Relaxed point defects in CuSiAlTe4 (I-4)

Each is one defect in a periodic cell, named by the atoms that it adds and removes. Nearby atoms may have rearranged, and its site needn't be the most stable one. Unless it was free, the lattice is the bulk crystal's, which may come from another functional.

Cu in place of one Si atom (Al8Cu9Si7Te32, charge -2, atomic moments summing to 0.7 μB), relaxed in r2SCAN:
56
Lattice="-11.8273 0 0 0 -11.8273 0 -5.9137 -5.9137 11.6493" pbc="T T T"
Cu -11.829 -11.824 0.017
Si -8.9 -8.878 0.013
Si -2.941 -2.944 0.013
Te -10.242 -10.418 1.54
Te -4.306 -10.422 1.488
Te -7.502 -7.328 1.488
Te -1.603 -7.282 1.457
Te -10.215 -4.551 1.464
Te -4.319 -4.51 1.496
Te -7.508 -1.412 1.48
Te -1.577 -1.423 1.532
Al -11.928 -8.887 2.927
Al -5.907 -8.886 2.907
Al -11.724 -2.948 2.933
Al -5.915 -2.949 2.91
Te -10.295 -13.213 4.325
Te -4.363 -13.188 4.34
Te -7.469 -10.459 4.336
Te -13.37 -10.415 4.345
Te -10.308 -7.288 4.327
Te -4.365 -7.285 4.334
Te -13.353 -4.531 4.331
Te -7.465 -4.532 4.335
Cu -8.882 -14.758 5.791
Cu -11.839 -11.824 5.815
Si -5.916 -11.825 5.836
Cu -2.958 -8.878 5.803
Si -11.832 -5.917 5.828
Si -5.916 -5.914 5.794
Cu -14.742 -14.758 5.87
Cu -8.913 -8.889 5.861
Te -7.289 -13.356 7.334
Te -4.543 -10.297 7.335
Te -13.187 -7.472 7.335
Te -7.266 -7.47 7.311
Te -10.462 -4.363 7.318
Te -4.56 -4.363 7.304
Te -13.134 -13.411 7.371
Te -10.526 -10.243 7.354
Al -14.747 -11.926 8.681
Al -8.918 -11.726 8.672
Al -14.776 -5.906 8.725
Al -8.874 -5.92 8.723
Te -10.404 -13.403 10.116
Te -13.255 -10.242 10.12
Te -13.249 -16.142 10.172
Te -7.33 -16.149 10.155
Te -16.351 -13.438 10.152
Te -7.324 -10.212 10.155
Te -16.323 -7.49 10.16
Te -10.409 -7.484 10.174
Cu -11.829 -17.729 11.646
Si -8.879 -14.759 11.636
Cu -11.826 -11.826 11.611
Cu -5.916 -11.822 11.611
Si -14.778 -8.895 11.641

Al in place of one Te atom (Al9Cu8Si8Te31, charge -1), loosely relaxed in r2SCAN:
56
Lattice="-11.8273 0 0 0 -11.8273 0 -5.9137 -5.9137 11.6493" pbc="T T T"
Cu -5.908 -5.958 0.013
Cu -0.017 -5.946 0.033
Si -3.004 -2.997 0.029
Si -8.879 -9.016 0.109
Si -2.905 -8.878 0.054
Al -10.532 -10.512 1.225
Te -1.614 -1.431 1.448
Te -4.304 -10.435 1.513
Te -7.489 -7.361 1.511
Te -10.221 -4.507 1.513
Te -4.372 -4.518 1.542
Te -7.581 -1.337 1.475
Te -1.554 -7.375 1.578
Al -11.696 -9.02 2.939
Al -5.875 -8.846 2.923
Al -11.83 -2.939 2.893
Al -5.975 -2.914 2.893
Te -4.386 -13.183 4.319
Te -10.324 -13.113 4.307
Te -7.456 -10.41 4.343
Te -13.355 -4.526 4.346
Te -7.487 -4.521 4.333
Te -13.424 -10.425 4.41
Te -10.301 -7.256 4.357
Te -4.354 -7.242 4.374
Cu -2.962 -14.767 5.821
Cu -8.906 -14.729 5.796
Si -11.882 -11.805 5.85
Si -5.929 -11.833 5.823
Cu -8.883 -8.837 5.848
Si -5.927 -5.88 5.838
Cu -2.996 -8.852 5.893
Si -11.807 -5.886 5.853
Te -7.276 -13.395 7.323
Te -10.468 -10.283 7.339
Te -13.169 -7.442 7.343
Te -7.266 -7.445 7.35
Te -10.458 -4.32 7.344
Te -4.552 -4.349 7.337
Te -13.194 -13.385 7.36
Te -4.593 -10.299 7.365
Al -8.871 -11.847 8.741
Al -14.809 -11.852 8.785
Al -14.77 -5.906 8.757
Al -8.872 -5.891 8.752
Te -16.33 -7.625 10.029
Te -13.212 -16.118 10.11
Te -7.293 -16.189 10.201
Te -16.293 -13.453 10.231
Te -10.381 -13.45 10.186
Te -13.226 -10.256 10.181
Te -7.351 -10.263 10.198
Te -10.418 -7.503 10.167
Cu -11.837 -17.714 11.625
Si -14.796 -8.877 11.634
Cu -17.686 -6.097 11.579

Al in place of one Te atom (Al9Cu8Si8Te31, charge -3), loosely relaxed in r2SCAN:
56
Lattice="-11.8273 0 0 0 -11.8273 0 -5.9137 -5.9137 11.6493" pbc="T T T"
Si -2.919 -8.886 0.03
Si -2.927 -2.974 0.046
Cu -11.536 -11.89 0.219
Si -8.882 -8.916 0.153
Te -7.443 -7.161 1.345
Te -4.363 -10.397 1.519
Te -1.583 -7.35 1.53
Te -10.226 -4.516 1.502
Te -7.521 -1.407 1.485
Te -1.548 -1.398 1.485
Al -10.1 -10.495 1.582
Te -4.277 -4.51 1.569
Al -11.689 -8.976 2.838
Al -6.159 -8.872 2.791
Al -11.857 -2.983 2.918
Al -5.894 -2.912 2.936
Te -8.097 -10.391 3.656
Te -4.498 -7.442 4.339
Te -10.39 -7.179 4.345
Te -7.466 -4.542 4.32
Te -10.32 -13.257 4.381
Te -4.45 -13.122 4.358
Te -13.386 -10.424 4.376
Te -13.414 -4.52 4.389
Cu -8.927 -8.887 5.632
Si -6.116 -11.559 5.728
Cu -3.02 -14.717 5.824
Si -11.868 -11.827 5.825
Si -5.933 -5.944 5.806
Cu -8.826 -14.787 5.874
Cu -14.812 -8.892 5.903
Si -11.83 -5.844 5.89
Te -7.306 -7.539 7.243
Te -13.168 -13.401 7.349
Te -7.206 -13.379 7.33
Te -10.423 -10.298 7.278
Te -13.19 -7.431 7.341
Te -4.577 -4.394 7.319
Te -4.483 -10.339 7.431
Te -10.399 -4.352 7.413
Al -8.813 -11.872 8.684
Al -14.726 -11.828 8.801
Al -14.77 -5.895 8.78
Al -8.783 -5.937 8.768
Te -13.229 -16.098 10.12
Te -10.351 -13.419 10.146
Te -13.153 -10.17 10.149
Te -16.331 -7.535 10.128
Te -16.251 -13.425 10.193
Te -7.322 -10.244 10.163
Te -10.37 -7.504 10.187
Te -7.223 -16.243 10.301
Cu -11.839 -17.717 11.613
Cu -5.915 -11.866 11.643
Cu -11.689 -11.75 11.58
Si -14.772 -8.882 11.624

Al in place of one Te atom (Al9Cu8Si8Te31, charge -2, atomic moments summing to 0.4 μB), loosely relaxed in r2SCAN:
56
Lattice="-11.8273 0 0 0 -11.8273 0 -5.9137 -5.9137 11.6493" pbc="T T T"
Si -8.805 -8.932 0.05
Si -2.954 -8.881 0.028
Si -2.911 -2.956 0.036
Cu -11.65 -11.754 0.258
Te -7.463 -7.179 1.342
Te -4.37 -10.399 1.527
Te -1.566 -7.375 1.514
Te -10.227 -4.521 1.509
Te -4.275 -4.488 1.546
Te -7.494 -1.416 1.469
Te -1.577 -1.383 1.546
Al -10.006 -10.405 1.616
Al -6.149 -8.865 2.805
Al -11.814 -9.065 2.857
Al -11.857 -2.992 2.929
Al -5.886 -2.914 2.959
Te -8.061 -10.405 3.7
Te -4.482 -7.433 4.328
Te -10.415 -7.264 4.301
Te -7.462 -4.563 4.31
Te -10.316 -13.241 4.356
Te -4.464 -13.123 4.394
Te -13.434 -10.481 4.406
Te -13.423 -4.531 4.382
Cu -8.926 -8.897 5.65
Cu -8.813 -14.776 5.841
Cu -3.016 -14.728 5.831
Si -11.85 -11.842 5.842
Si -6.117 -11.554 5.77
Si -5.926 -5.954 5.802
Si -11.846 -5.891 5.848
Cu -2.999 -8.89 5.903
Te -7.299 -7.545 7.238
Te -7.214 -13.384 7.337
Te -10.425 -10.292 7.291
Te -13.191 -7.461 7.334
Te -10.395 -4.382 7.335
Te -4.583 -4.393 7.319
Te -13.16 -13.413 7.351
Te -4.484 -10.306 7.468
Al -8.811 -11.865 8.695
Al -8.79 -5.947 8.739
Al -14.718 -11.829 8.788
Al -14.752 -5.885 8.752
Te -13.159 -16.113 10.076
Te -10.368 -13.404 10.149
Te -13.17 -10.157 10.145
Te -16.243 -13.442 10.171
Te -7.301 -10.242 10.172
Te -10.359 -7.511 10.171
Te -7.256 -16.194 10.263
Te -16.314 -7.397 10.253
Cu -17.722 -11.879 11.638
Cu -11.711 -11.738 11.587
Si -14.77 -8.884 11.646
Cu -11.813 -5.902 11.607

Al in place of one Cu atom (Al9Cu7Si8Te32, charge +2), loosely relaxed in r2SCAN:
56
Lattice="-11.8273 0 0 0 -11.8273 0 -5.9137 -5.9137 11.6493" pbc="T T T"
Cu -5.918 -11.823 0
Si -3.005 -8.826 0.067
Si -8.833 -3.001 0.068
Te -10.207 -10.401 1.541
Te -4.311 -10.443 1.518
Te -7.519 -7.325 1.499
Te -1.604 -7.288 1.51
Te -10.219 -4.552 1.518
Te -4.301 -4.513 1.506
Te -7.511 -1.397 1.513
Te -1.609 -1.446 1.534
Al -5.901 -8.865 2.922
Al -5.919 -2.971 2.924
Al -11.897 -8.844 2.973
Al -11.755 -2.997 2.978
Te -10.264 -13.157 4.339
Te -4.377 -13.192 4.33
Te -13.401 -10.486 4.339
Te -7.449 -10.448 4.338
Te -10.281 -7.275 4.326
Te -4.36 -7.252 4.327
Te -7.475 -4.564 4.323
Te -13.381 -4.549 4.334
Cu -2.954 -14.775 5.82
Si -11.834 -11.826 5.844
Si -5.912 -11.826 5.826
Cu -8.875 -8.871 5.822
Cu -2.963 -8.86 5.813
Si -11.828 -5.914 5.825
Si -5.92 -5.912 5.817
Cu -8.865 -2.955 5.808
Te -13.162 -13.406 7.335
Te -7.272 -13.375 7.318
Te -10.489 -10.257 7.327
Te -4.553 -10.277 7.315
Te -13.178 -7.474 7.325
Te -7.24 -7.498 7.324
Te -10.476 -4.349 7.314
Te -4.586 -4.334 7.313
Al -14.782 -11.844 8.704
Al -8.875 -11.814 8.711
Al -8.907 -5.978 8.653
Al -14.752 -5.846 8.659
Te -13.218 -16.139 10.147
Te -7.385 -16.112 10.119
Te -16.345 -13.416 10.144
Te -10.415 -13.425 10.141
Te -13.253 -10.225 10.142
Te -7.316 -10.226 10.143
Te -16.282 -7.53 10.117
Te -10.441 -7.497 10.148
Si -14.755 -14.752 11.596
Cu -11.828 -11.825 11.637
Cu -5.916 -11.823 11.636
Si -8.91 -8.903 11.595
Al -5.915 -5.91 11.636

Si in place of one Te atom (Al8Cu8Si9Te31, charge -2), relaxed in r2SCAN:
56
Lattice="-11.8273 0 0 0 -11.8273 0 -5.9137 -5.9137 11.6493" pbc="T T T"
Si -2.92 -8.864 0.022
Si -2.937 -2.955 0.023
Cu -11.541 -11.698 0.228
Si -9 -9.026 0.205
Te -7.518 -7.291 1.418
Te -4.332 -10.407 1.499
Te -1.552 -7.367 1.54
Te -10.224 -4.51 1.505
Te -4.297 -4.525 1.511
Te -7.521 -1.402 1.485
Te -1.555 -1.382 1.474
Si -10.093 -10.489 1.596
Al -11.62 -9.033 2.752
Al -6.03 -8.87 2.845
Al -11.846 -2.961 2.904
Al -5.911 -2.948 2.891
Te -7.704 -10.506 4.069
Te -4.413 -13.144 4.31
Te -13.338 -10.416 4.323
Te -4.434 -7.338 4.321
Te -10.331 -7.238 4.309
Te -7.465 -4.536 4.324
Te -10.315 -13.212 4.355
Te -13.39 -4.527 4.358
Si -6.017 -11.719 5.744
Cu -8.888 -8.872 5.723
Cu -8.868 -14.777 5.836
Cu -2.992 -14.733 5.814
Si -11.862 -11.813 5.82
Cu -2.961 -8.878 5.825
Si -11.823 -5.904 5.835
Si -5.925 -5.919 5.816
Te -13.189 -13.372 7.341
Te -7.249 -13.363 7.306
Te -10.45 -10.279 7.301
Te -4.556 -10.291 7.319
Te -7.29 -7.487 7.293
Te -13.199 -7.448 7.328
Te -4.561 -4.374 7.32
Te -10.454 -4.361 7.357
Al -8.853 -11.838 8.716
Al -14.811 -11.84 8.771
Al -14.768 -5.895 8.775
Al -8.833 -5.904 8.758
Te -10.385 -13.428 10.149
Te -13.237 -10.201 10.145
Te -7.268 -16.188 10.236
Te -13.28 -16.085 10.17
Te -16.291 -13.431 10.204
Te -7.322 -10.235 10.161
Te -16.347 -7.482 10.168
Te -10.396 -7.494 10.175
Cu -11.85 -17.705 11.614
Cu -5.921 -11.858 11.648
Cu -11.806 -11.813 11.601
Si -14.798 -8.859 11.639

Si in place of one Te atom (Al8Cu8Si9Te31, charge -1, atomic moments summing to 0.4 μB), loosely relaxed in r2SCAN:
56
Lattice="-11.8273 0 0 0 -11.8273 0 -5.9137 -5.9137 11.6493" pbc="T T T"
Cu -11.687 -11.829 0.044
Si -2.914 -8.866 0.03
Cu -0.014 -5.928 0.005
Si -2.966 -2.964 0.014
Si -8.983 -9.012 0.127
Si -10.417 -10.402 1.309
Te -4.303 -10.425 1.5
Te -7.531 -7.364 1.484
Te -1.569 -7.343 1.547
Te -10.218 -4.513 1.502
Te -4.331 -4.514 1.513
Te -7.557 -1.36 1.494
Te -1.578 -1.403 1.463
Al -11.671 -8.985 2.821
Al -5.91 -8.856 2.891
Al -11.817 -2.945 2.894
Al -5.939 -2.93 2.883
Te -4.375 -13.18 4.314
Te -10.295 -13.149 4.315
Te -13.348 -10.417 4.334
Te -7.466 -10.436 4.319
Te -10.286 -7.265 4.323
Te -4.374 -7.261 4.335
Te -13.355 -4.527 4.337
Te -7.463 -4.523 4.329
Cu -8.892 -14.757 5.808
Cu -2.957 -14.765 5.819
Si -11.85 -11.81 5.823
Si -5.921 -11.821 5.813
Cu -2.958 -8.858 5.819
Cu -8.873 -8.847 5.82
Si -11.812 -5.912 5.827
Si -5.919 -5.896 5.828
Te -13.176 -13.378 7.339
Te -7.265 -13.385 7.318
Te -10.46 -10.281 7.324
Te -4.562 -10.273 7.317
Te -13.178 -7.456 7.326
Te -7.262 -7.461 7.336
Te -4.546 -4.359 7.325
Te -10.472 -4.344 7.331
Al -14.799 -11.838 8.75
Al -8.868 -11.841 8.733
Al -8.864 -5.894 8.739
Al -14.769 -5.909 8.755
Te -16.331 -7.548 10.112
Te -7.301 -16.179 10.192
Te -13.271 -16.111 10.165
Te -16.3 -13.419 10.194
Te -10.393 -13.439 10.167
Te -13.238 -10.237 10.165
Te -7.337 -10.239 10.167
Te -10.411 -7.489 10.165
Cu -11.846 -17.715 11.631
Cu -11.835 -11.857 11.646
Si -14.788 -8.865 11.647

Si in place of one Cu atom (Al8Cu7Si9Te32, charge +3), relaxed in r2SCAN:
56
Lattice="-11.8273 0 0 0 -11.8273 0 -5.9137 -5.9137 11.6493" pbc="T T T"
Cu -5.918 -11.82 0.008
Si -3.007 -8.82 0.106
Si -8.83 -3.012 0.111
Te -4.311 -10.451 1.532
Te -10.245 -10.446 1.508
Te -7.542 -7.344 1.499
Te -1.589 -7.286 1.517
Te -10.223 -4.565 1.533
Te -4.279 -4.492 1.503
Te -7.506 -1.391 1.524
Te -1.563 -1.403 1.503
Al -5.901 -8.861 2.929
Al -5.92 -2.977 2.931
Al -11.93 -8.858 3.002
Al -11.715 -2.99 3.009
Te -4.376 -13.201 4.332
Te -7.46 -10.441 4.333
Te -10.283 -7.293 4.326
Te -4.355 -7.238 4.312
Te -7.479 -4.574 4.318
Te -13.38 -4.534 4.326
Te -10.242 -13.136 4.353
Te -13.423 -10.503 4.357
Cu -14.776 -14.773 5.827
Si -5.919 -11.828 5.82
Cu -8.882 -8.877 5.832
Cu -2.972 -8.849 5.806
Si -11.833 -5.918 5.821
Si -5.918 -5.913 5.81
Cu -8.858 -2.961 5.802
Si -11.834 -11.825 5.855
Te -13.158 -13.408 7.344
Te -7.282 -13.374 7.319
Te -4.54 -10.283 7.308
Te -10.506 -10.244 7.339
Te -13.19 -7.478 7.328
Te -7.226 -7.514 7.314
Te -10.464 -4.356 7.309
Te -4.609 -4.311 7.305
Al -8.901 -6.009 8.63
Al -14.756 -5.811 8.624
Al -14.781 -11.85 8.706
Al -8.878 -11.8 8.703
Te -13.213 -16.151 10.14
Te -16.364 -13.419 10.132
Te -10.395 -13.443 10.134
Te -13.265 -10.197 10.137
Te -7.308 -10.225 10.139
Te -16.302 -7.498 10.146
Te -10.454 -7.485 10.139
Te -7.347 -16.141 10.153
Si -14.755 -14.752 11.558
Cu -11.826 -11.827 11.635
Cu -5.913 -11.822 11.633
Si -8.915 -8.893 11.559
Si -5.91 -5.915 11.623

Si in place of one Cu atom (Al8Cu7Si9Te32, charge +1), relaxed in r2SCAN:
56
Lattice="-11.8273 0 0 0 -11.8273 0 -5.9137 -5.9137 11.6493" pbc="T T T"
Si -2.934 -8.875 0.065
Si -11.714 -0.221 0.229
Te -4.322 -10.428 1.517
Te -1.6 -7.27 1.502
Te -7.462 -7.245 1.484
Te -4.39 -4.604 1.501
Te -10.262 -4.49 1.472
Te -7.538 -1.393 1.476
Te -10.076 -10.21 1.602
Te -1.926 -1.559 1.677
Al -5.924 -8.855 2.917
Al -11.864 -2.985 2.937
Al -5.931 -2.964 2.889
Al -11.852 -8.786 2.964
Te -10.314 -13.165 4.289
Te -4.37 -13.185 4.299
Te -7.448 -10.475 4.333
Te -13.383 -10.444 4.311
Te -10.248 -7.264 4.347
Te -4.376 -7.252 4.332
Te -7.484 -4.53 4.327
Te -13.348 -4.588 4.376
Cu -8.891 -14.751 5.79
Si -11.84 -11.815 5.816
Si -5.904 -11.839 5.837
Cu -8.86 -8.891 5.821
Cu -2.95 -8.843 5.809
Si -5.929 -5.89 5.812
Cu -2.957 -2.949 5.793
Si -11.769 -5.907 5.868
Te -13.171 -13.393 7.306
Te -7.292 -13.382 7.327
Te -10.493 -10.263 7.319
Te -4.553 -10.256 7.312
Te -13.164 -7.451 7.328
Te -7.245 -7.484 7.313
Te -4.587 -4.313 7.299
Te -10.424 -4.33 7.363
Al -14.75 -5.832 8.646
Al -14.777 -11.822 8.688
Al -8.876 -11.818 8.703
Al -8.86 -5.972 8.728
Te -16.24 -7.62 9.927
Te -10.354 -13.488 10.12
Te -16.342 -13.379 10.13
Te -13.219 -10.261 10.131
Te -7.372 -10.19 10.147
Te -10.464 -7.5 10.148
Te -13.249 -16.109 10.157
Te -7.26 -16.253 10.252
Cu -11.844 -17.719 11.64
Si -14.735 -14.653 11.619
Cu -11.795 -11.888 11.574
Cu -5.94 -11.794 11.605
Si -9.011 -8.959 11.645
Si -14.754 -8.901 11.628

Si in place of one Cu atom (Al8Cu7Si9Te32, charge +2, atomic moments summing to 0.6 μB), relaxed in r2SCAN:
56
Lattice="-11.8273 0 0 0 -11.8273 0 -5.9137 -5.9137 11.6493" pbc="T T T"
Cu -5.924 -11.817 0.002
Si -2.985 -8.838 0.071
Si -8.839 -3 0.06
Si -11.805 -0.038 0.065
Te -4.31 -10.444 1.516
Te -7.489 -7.284 1.495
Te -1.6 -7.285 1.511
Te -4.343 -4.553 1.507
Te -10.23 -4.542 1.515
Te -7.518 -1.395 1.508
Te -10.132 -10.32 1.557
Te -1.721 -1.508 1.554
Al -5.898 -8.855 2.917
Al -5.931 -2.977 2.92
Al -11.884 -8.83 2.975
Al -11.783 -2.996 2.973
Te -10.278 -13.156 4.325
Te -4.374 -13.198 4.319
Te -13.4 -10.477 4.328
Te -7.444 -10.447 4.328
Te -10.27 -7.278 4.337
Te -4.359 -7.249 4.331
Te -13.375 -4.561 4.343
Te -7.487 -4.558 4.331
Cu -8.874 -14.771 5.805
Cu -2.951 -14.776 5.815
Si -11.838 -11.821 5.836
Si -5.912 -11.83 5.821
Cu -8.872 -8.884 5.825
Cu -2.958 -8.854 5.812
Si -11.817 -5.915 5.837
Si -5.923 -5.905 5.815
Te -13.164 -13.402 7.327
Te -7.277 -13.377 7.319
Te -10.496 -10.256 7.328
Te -4.547 -10.276 7.307
Te -13.182 -7.467 7.332
Te -7.24 -7.5 7.316
Te -10.456 -4.35 7.328
Te -4.592 -4.319 7.307
Al -14.779 -11.837 8.699
Al -8.873 -11.811 8.702
Al -8.893 -5.99 8.672
Al -14.757 -5.828 8.653
Te -7.335 -16.145 10.145
Te -10.39 -13.455 10.118
Te -16.341 -13.398 10.142
Te -13.25 -10.223 10.137
Te -7.33 -10.224 10.147
Te -16.287 -7.543 10.077
Te -13.227 -16.131 10.153
Te -10.453 -7.498 10.152
Si -14.73 -14.699 11.601
Cu -11.812 -11.848 11.604
Cu -5.92 -11.817 11.634
Si -8.96 -8.948 11.602

Si in place of one Al atom (Al15Cu16Si17Te64, charge +1), relaxed in r2SCAN:
112
Lattice="0 -11.8273 -11.6493 -11.8273 0 -11.6493 11.8273 0 -11.6493" pbc="T T T"
Te -1.512 -10.42 -30.662
Si 5.912 -11.825 -29.112
Te -4.544 -10.259 -27.644
Te 1.351 -10.273 -27.623
Te -1.354 -7.466 -27.621
Al -2.95 -11.807 -26.213
Al 2.948 -5.926 -26.216
Te -7.345 -10.237 -24.761
Te -1.4 -10.22 -24.793
Te 4.505 -10.222 -24.79
Te -4.508 -7.515 -24.796
Te 1.398 -7.516 -24.799
Te -1.411 -4.318 -24.796
Cu 11.811 -11.813 -23.28
Si -2.957 -8.868 -23.297
Si 2.949 -8.87 -23.296
Si 8.856 -8.907 -23.284
Cu -0.003 -5.914 -23.306
Si 2.947 -2.955 -23.295
Te -4.304 -10.425 -21.798
Te 1.602 -10.425 -21.794
Te 7.504 -10.44 -21.777
Te -7.51 -7.302 -21.78
Te -1.607 -7.315 -21.799
Te 4.301 -7.315 -21.8
Te -4.307 -4.511 -21.799
Te 1.608 -4.517 -21.796
Te -1.61 -1.409 -21.787
Te -10.264 -10.398 -21.748
Al -5.898 -8.869 -20.387
Al -0.001 -8.866 -20.389
Al 5.899 -8.864 -20.386
Al -0.002 -2.968 -20.392
Al 5.913 -2.952 -20.374
Te -7.45 -10.472 -18.981
Te -1.547 -10.466 -18.97
Te 4.361 -10.471 -18.971
Te -10.315 -7.317 -19.009
Te -4.363 -7.267 -18.963
Te 1.545 -7.271 -18.963
Te 7.449 -7.263 -18.975
Te -1.546 -4.558 -18.969
Te 4.366 -4.558 -18.968
Te -7.46 -4.55 -18.968
Te -4.369 -1.361 -18.961
Te 1.563 -1.369 -18.984
Si -0.005 -11.822 -17.467
Si 5.911 -11.821 -17.471
Cu -8.886 -8.888 -17.507
Cu -2.957 -8.873 -17.482
Cu 2.957 -8.868 -17.482
Cu 8.885 -8.853 -17.506
Si -5.919 -5.917 -17.469
Si -0.004 -5.917 -17.466
Si 5.907 -5.914 -17.462
Si 11.785 -5.901 -17.479
Cu -2.964 -2.971 -17.483
Cu 2.961 -2.964 -17.477
Si 0.037 -0.01 -17.479
Te -4.56 -10.272 -15.967
Te 1.343 -10.261 -15.969
Te -7.288 -7.482 -15.993
Te -1.348 -7.479 -15.967
Te 4.555 -7.468 -15.963
Te -10.472 -4.374 -16.002
Te -4.562 -4.37 -15.962
Te 1.344 -4.356 -15.971
Te 7.259 -4.355 -15.974
Te 4.563 -1.558 -15.97
Te -7.269 -1.543 -15.963
Te -1.362 -1.533 -16
Al 2.941 -11.818 -14.566
Al -2.941 -5.917 -14.564
Al 2.958 -5.899 -14.566
Al 8.858 -5.907 -14.561
Al 2.968 0 -14.56
Al 8.867 -0.008 -14.566
Te -7.34 -4.316 -13.15
Te -4.489 -1.597 -13.155
Te 1.408 -1.592 -13.151
Te -1.412 -10.227 -13.138
Te -4.485 -7.502 -13.117
Te 1.408 -7.51 -13.142
Te -1.397 -4.333 -13.12
Te 4.504 -4.312 -13.137
Te -10.432 -1.576 -13.126
Te 7.32 -1.599 -13.144
Cu -5.927 -5.908 -11.657
Cu 5.92 -5.91 -11.658
Cu -5.898 -0.006 -11.658
Cu 0.002 0.001 -11.656
Cu 5.907 -0.005 -11.66
Si 2.962 -8.833 -11.635
Cu 0.018 -5.926 -11.63
Si -2.953 -2.957 -11.643
Si 2.949 -2.955 -11.649
Si 8.87 -2.957 -11.649
Te -7.516 -1.401 -10.155
Te 4.304 -1.403 -10.153
Te -1.564 -7.346 -10.104
Te -4.316 -4.51 -10.149
Te 1.609 -4.505 -10.132
Te -1.611 -1.395 -10.148
Al 5.914 -2.953 -8.751
Si 0.001 -8.868 -8.743
Al 0.003 -2.938 -8.743
Te -1.563 -4.542 -7.34
Te -4.368 -1.352 -7.313
Te 1.545 -1.35 -7.314
Cu -2.961 -2.951 -5.829
Cu 2.963 -2.943 -5.835
Te -1.349 -1.557 -4.32

Al in place of one Si atom (Al17Cu16Si15Te64, charge -1), relaxed in r2SCAN:
112
Lattice="0 -11.8273 -11.6493 -11.8273 0 -11.6493 11.8273 0 -11.6493" pbc="T T T"
Te -1.582 -10.431 -30.653
Si -5.903 -11.825 -29.126
Si 0.005 -5.921 -29.122
Te -4.567 -10.281 -27.613
Te 1.391 -10.23 -27.592
Te -1.355 -7.47 -27.624
Al 2.953 -11.781 -26.235
Al 2.953 -5.918 -26.209
Te -7.326 -10.224 -24.792
Te -1.417 -10.238 -24.819
Te 4.521 -10.236 -24.776
Te -4.501 -7.513 -24.799
Te 1.407 -7.505 -24.783
Te -1.413 -4.318 -24.794
Cu -5.92 -11.824 -23.305
Si -8.88 -8.876 -23.287
Si -2.95 -8.883 -23.312
Si 2.966 -8.866 -23.305
Cu -0.008 -5.917 -23.31
Si -2.945 -2.951 -23.286
Si 2.96 -2.962 -23.289
Cu 0 -0.001 -23.289
Te -10.235 -10.411 -21.78
Te -4.318 -10.417 -21.806
Te 1.593 -10.414 -21.815
Te 7.511 -10.422 -21.81
Te -7.518 -7.318 -21.798
Te -1.61 -7.322 -21.804
Te 4.312 -7.317 -21.792
Te -4.318 -4.504 -21.803
Te 1.592 -4.518 -21.817
Te -1.601 -1.408 -21.777
Al -5.92 -8.875 -20.385
Al 0.001 -8.865 -20.393
Al 5.923 -8.87 -20.39
Al 11.787 -8.87 -20.368
Al 0.037 -2.952 -20.369
Al 5.903 -2.954 -20.389
Te -7.47 -10.469 -18.972
Te -1.544 -10.467 -18.972
Te 4.374 -10.47 -18.974
Te -10.282 -7.264 -18.981
Te -4.374 -7.273 -18.971
Te 1.547 -7.275 -18.962
Te 7.465 -7.276 -18.962
Te -7.453 -4.556 -18.971
Te -1.543 -4.565 -18.984
Te 4.365 -4.552 -18.963
Te -4.357 -1.361 -18.974
Te 1.583 -1.401 -19
Cu -8.87 -8.857 -17.489
Cu -2.957 -8.867 -17.486
Cu 2.963 -8.875 -17.482
Cu 8.86 -8.873 -17.476
Si -5.913 -5.913 -17.464
Si -0.005 -5.905 -17.473
Si 5.915 -5.913 -17.489
Cu -2.961 -2.977 -17.493
Cu 2.968 -2.959 -17.473
Al 0 0 -17.47
Si 5.903 -0.002 -17.474
Te -4.563 -10.271 -15.98
Te 1.355 -10.276 -15.972
Te -7.273 -7.459 -15.984
Te -1.36 -7.459 -15.975
Te 4.56 -7.457 -15.979
Te -10.475 -4.363 -15.97
Te -4.562 -4.362 -15.98
Te 1.347 -4.352 -15.971
Te 7.261 -4.365 -15.975
Te -7.272 -1.549 -15.985
Te 4.563 -1.543 -15.964
Te -1.401 -1.593 -15.949
Al -2.964 -11.821 -14.562
Al -2.956 -5.905 -14.56
Al 2.95 -5.909 -14.572
Al 8.873 -5.915 -14.571
Al -8.866 -0.001 -14.561
Al -2.957 -0.044 -14.585
Te 1.417 -1.592 -13.171
Te -1.414 -10.237 -13.133
Te -4.502 -7.51 -13.148
Te 1.416 -7.511 -13.145
Te -7.324 -4.317 -13.147
Te -1.405 -4.323 -13.134
Te 4.501 -4.316 -13.149
Te -10.411 -1.592 -13.134
Te -4.52 -1.596 -13.129
Te 7.33 -1.605 -13.143
Cu -5.913 -5.914 -11.657
Cu 0.007 -5.912 -11.661
Cu 5.912 -5.916 -11.662
Si -2.963 -2.96 -11.656
Si 2.951 -2.944 -11.663
Cu 0 -0.002 -11.679
Cu 5.921 -0.008 -11.655
Si -2.958 -8.863 -11.641
Te -1.599 -7.302 -10.164
Te 1.603 -4.5 -10.158
Te -7.515 -1.399 -10.156
Te -1.6 -1.407 -10.161
Te 4.309 -1.404 -10.153
Te -4.317 -4.503 -10.146
Al -0.005 -2.959 -8.743
Al 5.915 -2.949 -8.737
Te -1.548 -4.554 -7.313
Te -4.372 -1.357 -7.323
Te 1.546 -1.361 -7.323
Cu -2.965 -2.955 -5.832
Cu 2.954 -2.963 -5.836
Si 0.001 0 -5.824
Te -1.361 -1.545 -4.326
